Relaxed surfaces of BiSbSe3 (Pnma)

Miller indices refer to the conventional cell with roughly a = 11.8 Å, b = 4.1 Å, c = 11.6 Å. A slab's termination, or an adsorbate's site, needn't be the most stable one. Unless it was free, the lattice is the bulk crystal's, which may come from another functional.

A (011) slab (12 Bi, 12 Sb and 36 Se atoms), relaxed in r2SCAN+D4:
60
Lattice="12.29 0 0 0 11.9995 0 0 0 25.0487" pbc="T T F"
Se 9.197 6.807 7.116
Se 3.052 11.192 7.116
Se 3.918 7.561 7.541
Se 10.063 10.438 7.541
Sb 3.889 1.536 7.869
Sb 10.034 4.464 7.869
Se 0.504 8.547 8.322
Se 6.649 9.452 8.322
Bi 6.506 6.609 8.523
Bi 0.361 11.391 8.523
Se 1.606 2.362 8.861
Se 7.751 3.637 8.861
Bi 2.258 6.132 9.058
Bi 8.403 11.867 9.058
Sb 10.427 8.066 9.286
Sb 4.282 9.933 9.286
Se 5.078 0.528 9.927
Se 10.632 1.4 9.869
Se 4.487 4.599 9.869
Se 11.223 5.472 9.927
Se 7.733 6.732 11.109
Se 1.588 11.267 11.109
Se 2.576 7.553 11.35
Se 8.721 10.447 11.35
Sb 2.384 1.766 11.399
Sb 8.529 4.234 11.399
Bi 11.074 0.174 12.249
Bi 4.929 5.826 12.249
Se 11.423 8.508 12.276
Se 5.278 9.491 12.276
Se 0.281 2.508 12.772
Se 6.426 3.492 12.772
Bi 0.629 6.174 12.8
Bi 6.775 11.826 12.8
Sb 9.32 7.766 13.649
Sb 3.175 10.234 13.649
Se 9.128 1.553 13.699
Se 2.983 4.447 13.699
Se 3.971 0.732 13.94
Se 10.116 5.267 13.94
Se 6.626 6.527 15.122
Se 0.481 11.472 15.122
Se 1.072 7.4 15.18
Se 7.217 10.599 15.18
Sb 1.276 2.066 15.762
Sb 7.421 3.933 15.762
Bi 9.445 0.132 15.99
Bi 3.3 5.868 15.99
Se 10.098 8.362 16.188
Se 3.953 9.637 16.188
Bi 5.198 0.609 16.525
Bi 11.343 5.391 16.525
Se 11.2 2.547 16.727
Se 5.055 3.452 16.727
Sb 7.815 7.536 17.18
Sb 1.67 10.463 17.18
Se 7.786 1.561 17.508
Se 1.641 4.438 17.508
Se 2.507 0.807 17.933
Se 8.652 5.192 17.933

A (101) slab (8 Bi, 8 Sb and 24 Se atoms), relaxed in r2SCAN+D4 with the first 22 atoms held:
40
Lattice="4.0676 0 0 0 16.6879 0 0 0 32.3409" pbc="T T F"
Se 3.051 15.461 11.873
Se 1.017 8.718 12.128
Se 3.051 5.25 12.633
Sb 3.051 10.459 12.849
Se 1.017 12.67 13.526
Sb 3.051 2.843 13.601
Se 1.017 0.085 14.654
Bi 3.051 14.878 14.675
Bi 1.017 6.323 14.879
Se 1.017 3.503 15.366
Se 1.017 9.313 15.569
Se 3.051 6.238 16.772
Se 3.051 12.047 16.975
Bi 3.051 9.228 17.462
Bi 1.017 0.673 17.666
Se 3.051 15.466 17.687
Sb 1.017 12.708 18.74
Se 3.051 2.881 18.815
Sb 1.017 5.091 19.492
Se 1.017 10.301 19.708
Se 3.051 6.833 20.213
Se 1.017 0.09 20.467
Se 1.017 16.495 8.003
Se 3.051 3.654 8.615
Se 3.051 7.37 9.004
Bi 3.051 0.889 9.443
Bi 1.017 9.126 9.424
Sb 1.017 4.472 10.301
Se 3.051 11.516 10.489
Sb 1.017 13.707 11.14
Se 1.017 2.209 11.544
Se 3.051 13.342 20.797
Sb 3.051 1.843 21.201
Se 1.017 4.035 21.852
Sb 3.051 11.079 22.04
Bi 3.051 6.425 22.917
Bi 1.017 14.662 22.898
Se 1.017 8.18 23.337
Se 1.017 11.897 23.726
Se 3.051 15.744 24.338

A (113) slab (16 Bi, 16 Sb and 48 Se atoms), relaxed in r2SCAN+D4 with the first 31 atoms held:
80
Lattice="12.6702 0 0 -3.9176 16.3726 0 0 0 25.7515" pbc="T T F"
Se 4.371 14.381 10.874
Se 7.91 12.811 11.101
Se 9.034 3.813 11.51
Bi 8.94 0.602 11.633
Bi 1.952 3.324 11.64
Sb 9.441 6.859 11.701
Se -0.005 5.294 11.772
Se 9.5 9.614 12.016
Se 3.352 0.471 12.122
Se -0.289 1.648 12.238
Sb -2.842 15.607 12.264
Sb 1.147 14.305 12.44
Se 2.512 11.891 12.466
Se -1.129 13.068 12.582
Se 5.393 3.925 12.688
Se 2.228 8.245 12.931
Sb 5.452 6.68 13.003
Bi 0.271 10.215 13.064
Bi 5.953 12.937 13.071
Se 5.859 9.726 13.194
Se 6.983 0.728 13.603
Se 6.604 15.53 13.83
Se 7.729 6.533 14.239
Bi 7.634 3.322 14.362
Bi 0.646 6.043 14.369
Sb 8.135 9.579 14.43
Se -1.311 8.013 14.501
Se 8.194 12.333 14.745
Se 2.046 3.19 14.85
Sb -0.23 1.954 14.993
Se 11.075 4.367 14.967
Se 4.044 14.947 7.124
Sb 7.962 1.07 7.58
Se 8.524 4.33 7.768
Bi 8.636 7.451 8.068
Se 5.446 11.708 8.137
Se 9.025 10.136 8.236
Se 10.281 1.125 8.715
Bi 6.102 14.178 8.776
Se 1.668 2.683 9.06
Sb 10.505 3.802 9.231
Bi 3.164 0.393 9.342
Se 10.866 6.901 9.442
Se 0.671 14.043 9.384
Se 3.795 9.172 9.612
Se -2.999 15.286 9.655
Sb 2.55 11.422 9.761
Se 6.59 1.227 9.93
Se 0.155 10.304 9.879
Sb -1.321 12.572 9.933
Bi 7.05 10.453 10.014
Sb 6.684 3.947 10.248
Se 7.154 7.067 10.387
Bi 1.812 7.429 10.369
Se 3.637 5.552 10.577
Se 1.211 14.401 15.168
Sb 4.012 0.415 15.331
Se 4.112 6.643 15.298
Sb 4.378 9.76 15.449
Se -2.337 15.7 15.364
Se 0.937 10.751 15.764
Bi 4.856 15.839 15.897
Se 4.57 12.447 15.971
Bi -1.171 12.498 16.062
Se 9.452 1.939 16.341
Se 5.992 3.517 16.471
Bi 6.477 6.25 16.679
Se 6.362 9.257 16.947
Bi -0.983 8.651 17.099
Sb 6.909 12.46 17.098
Se 9.839 10.529 17.156
Sb 2.288 3.542 17.464
Se 7.014 14.995 17.525
Sb 11.059 4.681 17.62
Se 0.737 5.844 17.61
Se 9.631 6.839 17.761
Se 3.947 0.882 17.897
Se 0.264 2.125 17.979
Bi -2.259 15.733 18.098
Se -0.724 13.496 18.469

A (212) slab (16 Bi, 16 Sb and 48 Se atoms), relaxed in r2SCAN+D4 with the first 26 atoms held:
80
Lattice="14.1662 0 0 4.6719 13.7239 0 0 0 27.7403" pbc="T T F"
Se 11.814 8.064 11.775
Se 11.262 4.288 12.078
Bi 3.82 4.843 12.098
Bi 8.161 4.828 12.731
Se 14.885 5.383 12.751
Se 14.333 1.607 13.053
Se 3.718 2.469 13.539
Sb 6.146 9.091 13.481
Se 8.97 10.314 13.584
Se 14.305 12.803 13.562
Sb 12.061 6.118 13.734
Se 3.563 8.108 13.704
Bi 12.071 11.154 13.696
Sb 11.75 1.938 14.006
Bi 16.412 10.625 14.044
Se 10.754 13.671 14.036
Se 5.927 5.586 14.201
Se 14.178 8.976 14.178
Se 5.347 11.465 14.157
Sb 8.171 12.688 14.26
Se 9.478 6.448 14.687
Se 8.926 2.672 14.989
Bi 1.484 3.227 15.01
Bi 5.825 3.212 15.642
Se 12.549 3.767 15.663
Se 16.669 13.715 15.965
Se 4.909 4.4 7.211
Sb 2.623 4.986 8.202
Se 8.809 4.64 8.274
Bi 6.478 5.784 8.974
Se 13.594 5.799 9.143
Se 3.207 6.869 9.836
Bi 10.491 6.07 9.923
Se 2.492 3.09 10.145
Se 12.185 0.56 10.766
Se 6.028 3.863 10.829
Se 11.417 11.769 10.798
Bi 14.59 12.904 10.847
Sb 14.48 7.359 10.911
Se 5.983 9.614 10.926
Sb 8.645 10.725 10.936
Se 8.474 1.525 11.027
Sb 14.147 3.493 10.999
Se 7.697 13.04 11.166
Se 8.306 7.112 11.267
Sb 6.129 0.503 11.361
Se 16.589 10.525 11.35
Bi 4.664 12.218 11.458
Se 1.331 0.918 16.421
Sb 3.823 7.294 16.505
Se 15.416 6.473 16.625
Se 12.192 11.341 16.588
Sb 9.183 0.726 16.809
Se 6.907 8.691 16.764
Bi 9.996 9.703 16.78
Sb 9.627 4.582 16.916
Bi 14.113 9.093 16.931
Se 8.56 12.205 16.884
Se 11.92 7.459 17.024
Se 3.593 4.007 17.064
Se 17.291 9.798 17.136
Sb 6.08 11.171 17.324
Se 7.033 4.867 17.595
Bi 13.217 1.918 17.743
Se 6.576 1.079 17.9
Se 10.201 2.261 18.577
Bi 3.304 1.79 18.69
Sb 15.411 5.704 19.261
Se 4.367 7.071 19.406
Se 9.758 9.888 19.449
Se 12.965 4.926 19.528
Se 9.342 6.061 19.544
Bi 7.435 8.363 19.452
Sb 7.056 2.983 19.573
Bi 11.658 7.334 19.728
Se 1.054 2.53 19.849
Sb 3.21 9.28 19.751
Se 6.068 10.892 19.859
Se 14.883 8.22 19.988
Se 4.744 3.216 20.579

A (212) slab (24 Bi, 24 Sb and 72 Se atoms), relaxed in r2SCAN+D4 with the first 26 atoms held:
120
Lattice="14.1662 0 0 4.6719 13.7239 0 0 0 33.5635" pbc="T T F"
Se 9.478 6.448 14.687
Se 8.926 2.672 14.989
Bi 1.484 3.227 15.01
Bi 5.825 3.212 15.642
Se 12.549 3.767 15.663
Se 16.669 13.715 15.965
Sb 3.81 7.475 16.392
Se 1.382 0.853 16.451
Se 6.634 8.698 16.495
Se 11.969 11.187 16.474
Sb 9.725 4.501 16.646
Se 15.394 6.492 16.615
Bi 9.735 9.538 16.608
Sb 9.414 0.322 16.918
Se 8.418 12.055 16.948
Bi 14.076 9.009 16.956
Se 3.591 3.97 17.113
Se 11.842 7.36 17.09
Se 17.177 9.849 17.068
Sb 5.835 11.072 17.171
Se 7.142 4.832 17.599
Se 6.59 1.056 17.901
Bi 13.314 1.611 17.921
Bi 3.489 1.596 18.554
Se 10.213 2.151 18.574
Se 14.333 12.099 18.876
Se 4.96 4.279 7.213
Sb 2.71 4.983 8.2
Se 8.833 4.525 8.296
Bi 6.503 5.712 8.967
Se 13.594 5.81 9.085
Bi 10.415 6.073 9.877
Se 3.4 6.815 9.864
Se 2.462 3.097 10.13
Se 11.482 11.722 10.721
Se 12.185 0.536 10.807
Se 6.021 3.804 10.842
Se 5.957 9.61 10.794
Sb 14.07 3.563 10.875
Sb 14.352 7.42 10.895
Sb 8.523 10.636 10.916
Bi 14.584 12.883 10.874
Se 8.529 1.521 11.089
Sb 6.195 0.438 11.29
Se 8.261 7.077 11.27
Se 16.548 10.447 11.293
Se 7.722 13.046 11.254
Bi 4.569 12.135 11.362
Se 11.853 8.076 11.784
Se 11.14 4.293 11.956
Bi 3.826 4.864 12.033
Se 14.779 5.424 12.616
Bi 8.104 4.746 12.757
Se 14.373 1.714 13.036
Sb 6.009 9.029 13.442
Se 8.867 10.337 13.52
Se 3.703 2.387 13.606
Bi 12.092 11.019 13.596
Se 14.298 12.694 13.602
Sb 11.95 6.137 13.691
Se 3.498 8.016 13.713
Sb 11.826 1.876 14.009
Bi 16.326 10.564 14.02
Sb 8.197 12.909 14.048
Se 10.803 13.625 13.956
Se 5.207 11.489 14.058
Se 5.901 5.593 14.221
Se 14.152 8.857 14.186
Sb 15.547 5.866 19.256
Se 9.682 9.574 19.345
Se 17.892 12.936 19.286
Sb 7.242 2.955 19.532
Se 4.343 7.124 19.463
Bi 7.439 7.942 19.581
Se 13.086 4.872 19.663
Bi 11.743 7.353 19.822
Se 6.094 10.482 19.809
Sb 11.79 12.351 19.899
Se 1.263 2.315 20.031
Se 9.524 5.708 20.024
Se 14.836 8.239 19.955
Sb 3.478 9.5 20.016
Se 4.769 3.209 20.512
Bi 10.997 0.016 20.762
Se 9.007 13.208 20.986
Bi 5.86 13.613 21.412
Se 7.987 0.503 21.602
Se 11.926 10.476 21.794
Se 7.452 8.175 22.342
Se 15.51 11.442 22.286
Bi 5.131 6.619 22.522
Se 10.684 3.229 22.705
Sb 13.264 4.093 22.654
Se 2.127 5.61 22.661
Se 3.821 9.117 22.728
Se 13.156 0.853 22.773
Bi 9.377 5.853 22.824
Sb 9.136 11.281 22.771
Se 7.117 4.32 22.872
Sb 4.984 1.432 22.954
Se 12.521 6.647 22.985
Sb 15.486 8.145 23.085
Se 2.346 1.626 23.381
Bi 13.193 12.343 23.538
Se 6.543 11.617 23.83
Bi 17.493 12.505 24.512
Se 10.178 12.853 24.516
Se 5.007 6.851 25.265
Sb 10.505 2.597 25.368
Se 4.513 2.992 25.399
Se 13.682 4.039 25.378
Bi 2.65 5.466 25.359
Sb 7.038 13.597 25.433
Se 15.218 13.485 25.477
Se 8.068 1.875 25.554
Bi 6.802 4.323 25.575
Sb 12.46 6.28 25.614
Se 15.462 7.922 25.662
Se 9.967 5.407 25.812
Se 14.214 0.215 26.401

A (112) slab (16 Bi, 16 Sb and 48 Se atoms), relaxed in r2SCAN+D4 with the first 34 atoms held:
80
Lattice="12.6702 0 0 -2.6117 13.9234 0 0 0 27.7516" pbc="T T F"
Se 3.534 2.899 11.525
Se 3.818 6.565 11.783
Bi 1.577 4.804 12.041
Bi 6.328 11.714 11.962
Se 7.165 4.299 12.072
Se 0.177 7.696 12.127
Sb 2.453 8.937 12.23
Sb -1.536 10.249 12.313
Se 0.74 11.489 12.415
Bi 1.952 0.458 12.502
Se 9.034 0.963 12.471
Bi 7.259 7.472 12.581
Se 9.77 12.62 12.76
Se -0.005 2.363 13.018
Sb 9.441 3.913 13.255
Se 5.393 0.842 13.648
Se 7.91 9.866 13.833
Se 4.371 11.451 13.919
Se 9.5 6.552 14.104
Sb 5.452 3.481 14.497
Se 2.228 5.03 14.733
Se 2.512 8.697 14.991
Bi 0.271 6.936 15.249
Bi 5.022 13.845 15.171
Se 5.859 6.431 15.281
Se -1.129 9.828 15.336
Sb 1.147 11.069 15.439
Sb 9.828 12.38 15.522
Se -0.565 13.621 15.624
Bi 0.646 2.59 15.711
Se 7.729 3.095 15.68
Bi 5.953 9.603 15.79
Se 11.075 0.829 15.969
Se 11.359 4.495 16.227
Se 5.434 10.389 7.168
Se 6.995 6.968 7.672
Sb 5.478 12.753 8.065
Se 4.85 0.625 8.645
Se 5.123 4.352 8.572
Bi 7.501 9.352 8.705
Se 8.412 2.086 8.891
Bi 3.045 2.547 8.894
Se 1.508 5.554 8.946
Sb 3.924 6.594 9.056
Se 2.044 9.335 9.214
Se 7.738 12.693 9.305
Sb 0.003 7.864 9.426
Bi 8.283 5.212 9.568
Bi 0.653 12.102 9.635
Se -1.63 10.392 9.676
Se 1.271 0.146 9.898
Sb 10.474 1.492 10.297
Se 4.09 12.511 10.423
Se 9.181 7.64 10.677
Se 5.669 9.296 10.769
Sb 6.639 1.244 10.94
Se 10.768 4.343 10.941
Se 4.126 3.051 16.81
Sb 8.254 6.15 16.811
Se 6.613 12.022 16.982
Se 3.101 13.678 17.075
Se 8.192 8.807 17.329
Sb 4.42 5.902 17.455
Se 0.952 7.248 17.854
Bi -1.041 9.215 18.116
Se 1.241 10.925 18.076
Bi 6.61 2.182 18.183
Sb -0.392 13.453 18.325
Se 4.544 8.624 18.446
Se 10.238 11.982 18.538
Sb 10.969 0.8 18.696
Se 0.715 1.84 18.806
Bi -0.822 4.847 18.857
Se 6.482 5.308 18.861
Bi 4.781 11.966 19.047
Se 10.043 6.768 19.107
Se 9.77 3.042 19.18
Sb 6.804 8.564 19.686
Se 7.899 0.426 20.079
Se 6.848 10.928 20.584

A (113) slab (16 Bi, 16 Sb and 48 Se atoms), relaxed in r2SCAN+D4 with the first 27 atoms held:
80
Lattice="12.6702 0 0 -3.9176 16.3726 0 0 0 25.2698" pbc="T T F"
Sb 6.758 3.96 10.84
Se 3.534 5.526 10.769
Bi 1.577 7.496 10.901
Bi 7.259 10.217 10.908
Se 7.165 7.006 11.031
Se 4.371 14.381 11.44
Se 7.91 12.811 11.667
Se 9.034 3.813 12.076
Bi 8.94 0.602 12.199
Bi 1.952 3.324 12.206
Se -0.005 5.294 12.338
Sb 9.441 6.859 12.267
Se 9.5 9.614 12.582
Se 3.352 0.471 12.688
Se -0.289 1.648 12.804
Sb -2.842 15.607 12.83
Se 2.512 11.891 13.032
Sb 1.147 14.305 13.006
Se -1.129 13.068 13.148
Se 5.393 3.925 13.253
Se 2.228 8.245 13.497
Sb 5.452 6.68 13.569
Bi 0.271 10.215 13.63
Bi 5.953 12.937 13.637
Se 5.859 9.726 13.76
Se 6.983 0.728 14.169
Se 6.604 15.53 14.396
Se 2.054 11.103 7.269
Se 4.531 2.079 7.453
Se -1.422 12.702 7.5
Se 5.45 6.334 7.601
Sb 3.816 8.407 7.588
Se 1.592 7.105 7.722
Se 3.905 14.897 7.749
Sb -0.351 10.318 7.843
Sb 7.829 1.048 8.179
Bi 3.21 4.666 8.205
Se 8.498 4.236 8.304
Bi 8.372 7.257 8.538
Se 8.748 9.98 8.689
Se 5.414 11.593 8.778
Bi 6.03 14.128 9.294
Se 10.197 1.063 9.35
Bi 3.47 0.859 9.535
Se 1.329 2.708 9.585
Sb 10.484 3.761 9.788
Sb 2.785 11.514 9.785
Se -2.788 15.471 9.941
Se 10.741 6.842 9.983
Sb -1.543 13.116 10.022
Se 3.855 9.032 10.202
Se 0.81 14.228 10.231
Se 0.188 10.341 10.384
Se 6.606 1.22 10.594
Bi 0.543 5.926 14.906
Se 7.691 6.466 14.983
Se -1.398 7.971 15.099
Bi 7.759 3.12 15.238
Sb 3.635 0.723 15.389
Se 2.004 3.249 15.422
Sb 8.224 9.684 15.395
Se 8.163 12.392 15.399
Sb -0.369 2.162 15.498
Se 11.051 4.411 15.601
Se 3.978 6.66 15.81
Se -2.504 15.816 15.758
Sb 4.36 9.812 15.918
Bi -1.204 13.215 15.949
Se 1.03 14.708 15.975
Se 0.845 11.004 16.217
Se 4.524 12.468 16.544
Bi 4.841 15.794 16.478
Se 9.399 1.891 17.125
Se 5.81 3.385 17.064
Bi 6.163 6.05 17.231
Bi -0.657 9.06 17.428
Se 6.368 9.3 17.44
Se 9.833 10.406 17.751
Sb 6.818 12.555 17.751
Se 6.852 15.045 18.199

A (312) slab (20 Bi, 20 Sb and 60 Se atoms), relaxed in r2SCAN+D4 with the first 58 atoms held:
100
Lattice="14.1662 0 0 -7.1584 15.6138 0 0 0 29.7639" pbc="T T F"
Se 5.899 6.87 11.641
Sb 8.482 7.877 11.605
Se 8.263 4.3 11.659
Se 11.262 1.289 11.89
Se -2.86 9.06 11.934
Bi 3.82 1.831 12.013
Bi 0.241 9.864 12.201
Se 11.814 5.056 12.297
Se 2.348 7.634 12.269
Se 7.174 14.087 12.348
Bi 4.582 9.279 12.444
Se 2.474 11.509 12.377
Bi 8.161 1.698 12.632
Se 7.683 10.084 12.712
Se 0.719 2.24 12.756
Sb -3.66 11.266 13.041
Se -1.077 12.273 13.005
Se -3.441 14.843 12.987
Sb 4.591 14.235 13.346
Sb 12.061 2.778 13.859
Se 5.927 2.169 14.218
Se 3.563 4.739 14.2
Sb 6.146 5.747 14.164
Se 1.767 14.773 14.449
Se 8.97 6.929 14.493
Bi -5.674 15.314 14.572
Se 0.012 5.504 14.828
Bi -2.095 7.733 14.76
Se 9.478 2.925 14.856
Se 0.138 9.378 14.936
Se 4.838 11.957 14.908
Bi 2.246 7.149 15.003
Bi -1.333 15.181 15.191
Se 12.549 0.109 15.315
Se 5.347 7.953 15.271
Se -5.777 12.713 15.546
Sb 8.171 9.135 15.6
Se -3.413 10.143 15.564
Sb 2.256 12.104 15.905
Sb 9.725 0.647 16.418
Sb 3.81 3.616 16.723
Se 3.591 0.038 16.777
Se 1.227 2.608 16.759
Se -0.568 12.642 17.008
Se 6.634 4.798 17.052
Bi 6.156 13.184 17.132
Bi 9.735 5.603 17.32
Se 7.142 0.795 17.416
Se 11.842 3.373 17.387
Se -2.197 7.248 17.495
Se 2.502 9.826 17.467
Bi -0.09 5.018 17.563
Se 3.011 5.822 17.83
Bi -3.669 13.051 17.751
Se 3.055 13.592 17.874
Se 8.418 8.012 18.123
Se 6.054 10.582 18.105
Sb 5.835 7.004 18.159
Se 4.912 2.336 7.134
Se 8.777 2.388 8.227
Sb 2.644 2.751 8.243
Bi 6.436 3.382 9.145
Se 8.371 8.908 9.127
Se -0.58 3.326 9.312
Sb -3.268 10.028 9.395
Se -0.383 11.073 9.412
Se 4.751 9.663 9.749
Bi 2.735 12.127 9.724
Se 2.487 0.497 9.765
Se 5.06 13.474 9.785
Bi 10.423 3.45 10.124
Bi 6.909 11.323 10.138
Se 3.278 4.252 10.211
Se -4.123 12.239 10.185
Se 1.359 14.42 10.354
Sb -0.997 13.334 10.471
Se 6.031 1.118 10.584
Sb -0.031 0.737 10.666
Sb 0.23 4.543 11.368
Sb -0.079 10.339 18.395
Sb 0.181 14.145 19.098
Se -5.88 13.764 19.18
Sb 1.147 1.548 19.293
Se 12.958 0.461 19.41
Se 4.273 2.642 19.579
Bi 7.408 3.559 19.626
Se -3.127 10.63 19.553
Bi 3.894 11.431 19.639
Se 9.257 1.408 19.979
Bi 11.582 2.755 20.04
Se 9.566 5.219 20.015
Se -2.336 14.385 19.998
Se 0.534 3.808 20.352
Sb 3.419 4.854 20.369
Se 0.731 11.556 20.452
Se 5.946 5.973 20.637
Bi 7.88 11.5 20.619
Sb -2.493 12.131 21.521
Se 5.54 12.494 21.537
Se -4.761 12.546 22.63

A (113) slab (16 Bi, 16 Sb and 48 Se atoms), relaxed in r2SCAN+D4 with the first 28 atoms held:
80
Lattice="12.6702 0 0 -3.9176 16.3726 0 0 0 25.1997" pbc="T T F"
Bi 4.189 2.057 10.583
Bi 9.871 4.779 10.59
Se 9.777 1.568 10.713
Se 6.983 8.943 11.122
Se 10.522 7.373 11.349
Se 7.729 14.747 11.758
Sb 12.053 1.421 11.949
Bi 7.634 11.537 11.881
Bi 0.646 14.258 11.888
Se -1.311 16.228 12.02
Se -0.558 4.175 12.264
Se 2.046 11.405 12.369
Sb -0.23 10.169 12.512
Se -1.595 12.582 12.486
Se 5.124 6.453 12.714
Sb 3.759 8.866 12.688
Se 1.483 7.63 12.83
Se 4.087 14.86 12.935
Se 4.84 2.807 13.179
Sb 8.064 1.241 13.251
Bi 2.883 4.776 13.312
Bi 8.565 7.498 13.319
Se 8.471 4.287 13.442
Se 5.677 11.662 13.851
Se 9.216 10.092 14.078
Se 10.34 1.094 14.487
Bi 3.258 0.605 14.617
Bi 6.328 14.256 14.609
Se 3.265 13.026 7.109
Se 8.009 1.124 7.286
Sb 6.31 3.027 7.417
Se 6.553 9.424 7.425
Se 4.162 1.58 7.514
Sb 6.575 11.938 7.827
Se 7.123 15.178 8.019
Bi 1.915 15.617 7.964
Bi 11.048 1.899 8.253
Se 11.467 4.578 8.458
Se 7.977 6.103 8.688
Bi 8.672 8.599 9.001
Se 8.92 12.001 9.025
Bi 2.199 11.811 9.167
Se 0.054 13.594 9.215
Sb 9.15 14.699 9.453
Se 0.703 1.413 9.671
Se -0.103 9.923 9.737
Se 3.432 8.6 9.766
Sb 5.021 6.007 10.047
Se 6.458 3.57 10.051
Sb 1.131 7.552 10.136
Se 2.767 4.686 10.193
Se 5.31 12.132 10.239
Sb 5.379 14.855 10.466
Se 2.329 16.351 10.535
Se 1.2 2.684 14.665
Sb 10.82 4.18 14.733
Se 10.89 6.903 14.961
Se 0.762 14.348 15.007
Sb 2.398 11.483 15.064
Se -2.929 15.464 15.149
Sb -1.492 13.027 15.153
Se 0.097 10.435 15.433
Se 6.743 1.249 15.529
Se 3.632 9.112 15.463
Sb 7.049 4.335 15.747
Se 3.475 5.441 15.985
Bi 1.33 7.224 16.033
Se 7.279 7.034 16.174
Bi 7.528 10.435 16.199
Se 8.222 12.932 16.512
Se 4.732 14.457 16.742
Bi 9.069 0.763 16.946
Bi 1.614 3.418 17.236
Se 9.076 3.856 17.18
Sb 9.625 7.096 17.373
Se 3.285 1.082 17.685
Se 9.646 9.61 17.774
Sb -2.781 16.007 17.782
Se 12.107 1.538 17.913
Se 0.264 6.009 18.091

A (001) slab (4 Bi, 4 Sb and 12 Se atoms), relaxed in r2SCAN+D4 with the first 10 atoms held:
20
Lattice="4.0676 0 0 0 11.9995 0 0 0 25.011" pbc="T T F"
Se 3.051 8.513 10.254
Bi 3.051 0.147 10.568
Se 1.017 5.357 11.006
Se 1.017 1.524 11.869
Sb 1.017 7.761 11.982
Sb 3.051 4.238 13.029
Se 3.051 10.476 13.142
Se 3.051 6.642 14.005
Bi 1.017 11.853 14.443
Se 1.017 3.487 14.757
Se 1.017 7.103 6.997
Sb 1.017 1.63 7.459
Se 1.017 11.326 8.372
Bi 3.051 6.287 8.587
Se 3.051 2.639 8.941
Se 1.017 9.361 16.07
Bi 1.017 5.712 16.424
Se 3.051 0.673 16.639
Sb 3.051 10.37 17.552
Se 3.051 4.897 18.014
